Relaxed structures from a DFT study of SiHCl3 adsorbed on Si-terminated Mo5Si3(110)

They can include metastable forms and reference structures, such as a clean host or a free molecule. Learned potentials proposed many of the starting structures, and made any amorphous part.

A slab (Cl3HMo30Si25), relaxed in rev-vdW-DF2 with the first 21 atoms held:
59
Lattice="10.0396 0 0 -0.743 10.012 0 0 0 25" pbc="T T F"
Si 9.141 0.834 6
Si 7.344 2.503 6
Si 5.547 4.172 6
Si 3.75 5.84 6
Si 1.953 7.509 6
Si 0.156 9.178 6
Mo 6.842 0.161 7.01
Mo 1.4 1.508 7.01
Mo 3.248 3.498 7.01
Mo 7.846 4.845 7.01
Mo -0.346 6.835 7.01
Mo 4.251 8.183 7.01
Si 4.121 0.834 7.129
Si 0.527 4.172 7.129
Si 6.973 7.509 7.129
Mo 8.93 2.409 8.058
Mo 5.758 2.597 8.058
Mo 5.335 5.746 8.058
Mo 2.164 5.935 8.058
Mo 1.741 9.083 8.058
Mo 8.61 9.272 8.058
Mo 5.005 0.017 9.43
Si 0.774 0.834 9.366
Si 7.465 0.835 9.377
Mo 3.24 1.653 9.435
Mo 1.409 3.353 9.435
Si 3.866 4.164 9.391
Si 7.22 4.173 9.374
Mo -0.354 4.992 9.429
Mo 7.855 6.691 9.433
Si 0.281 7.506 9.377
Si 3.627 7.509 9.374
Mo 6.092 8.328 9.433
Mo 8.942 2.429 10.723
Mo 5.74 2.589 10.729
Mo 5.355 5.767 10.717
Mo 2.157 5.915 10.729
Mo 1.76 9.097 10.723
Mo 8.591 9.252 10.719
Mo 6.846 0.168 11.736
Mo 1.387 1.494 11.701
Mo 7.861 4.854 11.727
Mo -0.339 6.84 11.735
Mo 4.259 8.198 11.727
Si 4.127 0.829 11.836
Mo 3.25 3.5 11.809
Si 0.522 4.176 11.836
Si 6.975 7.512 11.854
Si 9.146 0.837 12.752
Si 7.345 2.509 12.759
Si 5.576 4.202 12.757
Si 3.778 5.871 12.757
Si 1.959 7.51 12.759
Si 0.158 9.182 12.751
H 2.91 3.115 13.902
Si 2.667 2.905 15.372
Cl 0.704 3.316 15.742
Cl 3.101 0.956 15.793
Cl 3.878 4.156 16.435

A slab (Cl3HMo30Si25), relaxed in rev-vdW-DF2 with the first 21 atoms held:
59
Lattice="10.0396 0 0 -0.743 10.012 0 0 0 25" pbc="T T F"
Si 9.141 0.834 6
Si 7.344 2.503 6
Si 5.547 4.172 6
Si 3.75 5.84 6
Si 1.953 7.509 6
Si 0.156 9.178 6
Mo 6.842 0.161 7.01
Mo 1.4 1.508 7.01
Mo 3.248 3.498 7.01
Mo 7.846 4.845 7.01
Mo -0.346 6.835 7.01
Mo 4.251 8.183 7.01
Si 4.121 0.834 7.129
Si 0.527 4.172 7.129
Si 6.973 7.509 7.129
Mo 8.93 2.409 8.058
Mo 5.758 2.597 8.058
Mo 5.335 5.746 8.058
Mo 2.164 5.935 8.058
Mo 1.741 9.083 8.058
Mo 8.61 9.272 8.058
Mo 5.002 0.017 9.432
Si 0.776 0.836 9.377
Si 7.465 0.834 9.376
Mo 3.24 1.652 9.432
Mo 1.408 3.354 9.433
Si 3.874 4.169 9.376
Si 7.221 4.173 9.377
Mo -0.354 4.99 9.433
Mo 7.854 6.691 9.433
Si 0.277 7.508 9.377
Si 3.627 7.511 9.376
Mo 6.092 8.327 9.432
Mo 8.948 2.429 10.722
Mo 5.742 2.58 10.726
Mo 5.351 5.765 10.723
Mo 2.147 5.914 10.719
Mo 1.757 9.101 10.725
Mo 8.592 9.255 10.723
Mo 6.842 0.16 11.732
Mo 1.401 1.51 11.735
Mo 3.246 3.498 11.734
Mo 7.849 4.848 11.736
Mo -0.347 6.834 11.737
Mo 4.252 8.183 11.732
Si 4.121 0.835 11.849
Si 6.973 7.508 11.848
Si 0.528 4.171 11.854
Si 1.952 7.503 12.747
Si 9.141 0.837 12.754
Si 7.347 2.504 12.752
Si 5.549 4.176 12.753
Si 3.747 5.84 12.755
Si 0.153 9.178 12.755
Cl 4.647 1.855 15.623
Cl 5.467 8.911 15.557
Cl 2.186 9.066 16.181
Si 3.986 10.001 16.454
H 5.009 0.101 17.898

A slab (Cl3HMo30Si25), relaxed in rev-vdW-DF2 with the first 21 atoms held:
59
Lattice="10.0396 0 0 -0.743 10.012 0 0 0 25" pbc="T T F"
Si 9.141 0.834 6
Si 7.344 2.503 6
Si 5.547 4.172 6
Si 3.75 5.84 6
Si 1.953 7.509 6
Si 0.156 9.178 6
Mo 6.842 0.161 7.01
Mo 1.4 1.508 7.01
Mo 3.248 3.498 7.01
Mo 7.846 4.845 7.01
Mo -0.346 6.835 7.01
Mo 4.251 8.183 7.01
Si 4.121 0.834 7.129
Si 0.527 4.172 7.129
Si 6.973 7.509 7.129
Mo 8.93 2.409 8.058
Mo 5.758 2.597 8.058
Mo 5.335 5.746 8.058
Mo 2.164 5.935 8.058
Mo 1.741 9.083 8.058
Mo 8.61 9.272 8.058
Mo 5.003 0.016 9.431
Si 0.776 0.836 9.376
Si 7.465 0.834 9.377
Mo 3.24 1.652 9.431
Mo 1.408 3.354 9.432
Si 3.873 4.169 9.376
Si 7.221 4.172 9.377
Mo -0.354 4.99 9.433
Mo 7.853 6.691 9.434
Si 0.279 7.507 9.377
Si 3.627 7.511 9.376
Mo 6.092 8.327 9.433
Mo 8.946 2.426 10.725
Mo 5.742 2.581 10.725
Mo 5.354 5.767 10.722
Mo 2.149 5.915 10.721
Mo 1.757 9.099 10.726
Mo 8.591 9.252 10.722
Mo 6.842 0.159 11.735
Mo 1.399 1.508 11.732
Mo 3.246 3.499 11.732
Mo 7.847 4.847 11.734
Mo -0.347 6.835 11.736
Mo 4.254 8.184 11.733
Si 4.122 0.833 11.843
Si 0.525 4.173 11.848
Si 6.972 7.509 11.855
Si 9.141 0.831 12.755
Si 7.343 2.504 12.758
Si 5.548 4.178 12.753
Si 3.752 5.843 12.755
Si 1.952 7.504 12.752
Si 0.153 9.177 12.753
H 4.908 1.825 14.724
Cl 2.284 2.774 15.539
Si 3.946 1.607 15.825
Cl 2.641 9.651 15.859
Cl 4.821 2.105 17.603

A slab (Cl3HMo30Si25), relaxed in rev-vdW-DF2 with the first 21 atoms held:
59
Lattice="10.0396 0 0 -0.743 10.012 0 0 0 25" pbc="T T F"
Si 9.141 0.834 6
Si 7.344 2.503 6
Si 5.547 4.172 6
Si 3.75 5.84 6
Si 1.953 7.509 6
Si 0.156 9.178 6
Mo 6.842 0.161 7.01
Mo 1.4 1.508 7.01
Mo 3.248 3.498 7.01
Mo 7.846 4.845 7.01
Mo -0.346 6.835 7.01
Mo 4.251 8.183 7.01
Si 4.121 0.834 7.129
Si 0.527 4.172 7.129
Si 6.973 7.509 7.129
Mo 8.93 2.409 8.058
Mo 5.758 2.597 8.058
Mo 5.335 5.746 8.058
Mo 2.164 5.935 8.058
Mo 1.741 9.083 8.058
Mo 8.61 9.272 8.058
Mo 5.003 0.017 9.432
Si 0.777 0.835 9.376
Si 7.466 0.833 9.377
Mo 3.241 1.652 9.432
Mo 1.408 3.353 9.432
Si 3.872 4.17 9.376
Si 7.222 4.173 9.377
Mo -0.354 4.99 9.433
Mo 7.854 6.691 9.433
Si 0.279 7.507 9.377
Si 3.626 7.512 9.376
Mo 6.092 8.327 9.433
Mo 8.947 2.426 10.723
Mo 5.742 2.58 10.725
Mo 5.353 5.767 10.719
Mo 2.148 5.916 10.723
Mo 1.758 9.101 10.726
Mo 8.591 9.252 10.722
Mo 6.841 0.159 11.735
Mo 1.4 1.509 11.732
Mo 3.248 3.498 11.732
Mo 7.847 4.847 11.737
Mo -0.349 6.833 11.736
Mo 4.254 8.184 11.734
Si 4.122 0.834 11.849
Si 0.526 4.172 11.848
Si 6.971 7.51 11.854
Si 5.547 4.178 12.746
Si 9.141 0.832 12.755
Si 7.347 2.503 12.754
Si 3.753 5.841 12.755
Si 1.951 7.505 12.754
Si 0.153 9.177 12.752
Cl 2.049 2.815 15.56
Cl 2.809 9.841 15.634
Cl 5.329 2.598 16.17
Si 3.513 1.701 16.456
H 3.237 1.601 17.902

A slab (Cl3HMo30Si25), relaxed in rev-vdW-DF2 with the first 21 atoms held:
59
Lattice="10.0396 0 0 -0.743 10.012 0 0 0 25" pbc="T T F"
Si 9.141 0.834 6
Si 7.344 2.503 6
Si 5.547 4.172 6
Si 3.75 5.84 6
Si 1.953 7.509 6
Si 0.156 9.178 6
Mo 6.842 0.161 7.01
Mo 1.4 1.508 7.01
Mo 3.248 3.498 7.01
Mo 7.846 4.845 7.01
Mo -0.346 6.835 7.01
Mo 4.251 8.183 7.01
Si 4.121 0.834 7.129
Si 0.527 4.172 7.129
Si 6.973 7.509 7.129
Mo 8.93 2.409 8.058
Mo 5.758 2.597 8.058
Mo 5.335 5.746 8.058
Mo 2.164 5.935 8.058
Mo 1.741 9.083 8.058
Mo 8.61 9.272 8.058
Mo 5.005 0.016 9.43
Si 0.774 0.834 9.366
Si 7.465 0.835 9.377
Mo 3.24 1.653 9.435
Mo 1.409 3.353 9.435
Si 3.866 4.164 9.392
Si 7.22 4.173 9.374
Mo -0.354 4.992 9.429
Mo 7.855 6.691 9.433
Si 0.28 7.506 9.377
Si 3.627 7.509 9.375
Mo 6.092 8.328 9.433
Mo 8.942 2.429 10.723
Mo 5.74 2.588 10.729
Mo 5.354 5.767 10.717
Mo 2.157 5.915 10.729
Mo 1.761 9.097 10.723
Mo 8.591 9.252 10.719
Mo 6.847 0.168 11.736
Mo 1.388 1.494 11.701
Mo 7.861 4.854 11.727
Mo -0.339 6.839 11.735
Mo 4.259 8.197 11.727
Si 4.127 0.829 11.836
Mo 3.25 3.499 11.808
Si 0.522 4.176 11.836
Si 6.975 7.511 11.854
Si 9.146 0.837 12.753
Si 7.345 2.509 12.759
Si 5.575 4.202 12.757
Si 3.777 5.87 12.758
Si 1.959 7.51 12.759
Si 0.157 9.181 12.751
H 2.922 3.091 13.909
Si 2.647 2.913 15.379
Cl 0.7 3.418 15.718
Cl 2.985 0.952 15.833
Cl 3.9 4.123 16.44
